Relaxed crystal structures

IrTe (P63/mmc), relaxed in PBE:
{"group": "P6_3/mmc", "cell": {"a": 4.111, "c": 5.66}, "sites": [["Ir", "2a", 0, 0, 0], ["Te", "2c", "1/3", "2/3", 0.25]]}

W3Ir (P63/mmc), relaxed in r2SCAN:
{"group": "P6_3/mmc", "cell": {"a": 5.604, "c": 4.559}, "sites": [["W", "6h", 0.8348, 0.6696, 0.25], ["Ir", "2c", "1/3", "2/3", 0.25]]}

Cr3Ir (P63/mmc), no spin, relaxed in r2SCAN:
{"group": "P6_3/mmc", "cell": {"a": 5.192, "c": 4.189}, "sites": [["Cr", "6h", 0.8379, 0.6758, 0.25], ["Ir", "2c", "1/3", "2/3", 0.25]]}

IrZn3 (P63/mmc), relaxed in r2SCAN:
{"group": "P6_3/mmc", "cell": {"a": 5.378, "c": 4.348}, "sites": [["Zn", "6h", 0.8311, 0.6622, 0.25], ["Ir", "2c", "1/3", "2/3", 0.25]]}

IrSn (P63/mmc), relaxed in r2SCAN:
{"group": "P6_3/mmc", "cell": {"a": 3.989, "c": 5.634}, "sites": [["Ir", "2a", 0, 0, 0], ["Sn", "2c", "1/3", "2/3", 0.25]]}

IrPb (P63/mmc), relaxed in r2SCAN:
{"group": "P6_3/mmc", "cell": {"a": 4.141, "c": 5.659}, "sites": [["Ir", "2a", 0, 0, 0], ["Pb", "2c", "1/3", "2/3", 0.25]]}

IrGe (P63/mmc), relaxed in r2SCAN:
{"group": "P6_3/mmc", "cell": {"a": 3.687, "c": 5.492}, "sites": [["Ir", "2a", 0, 0, 0], ["Ge", "2c", "1/3", "2/3", 0.25]]}

IrIn (P63/mmc), relaxed in PBE:
{"group": "P6_3/mmc", "cell": {"a": 4.336, "c": 5.12}, "sites": [["Ir", "2a", 0, 0, 0], ["In", "2c", "1/3", "2/3", 0.25]]}
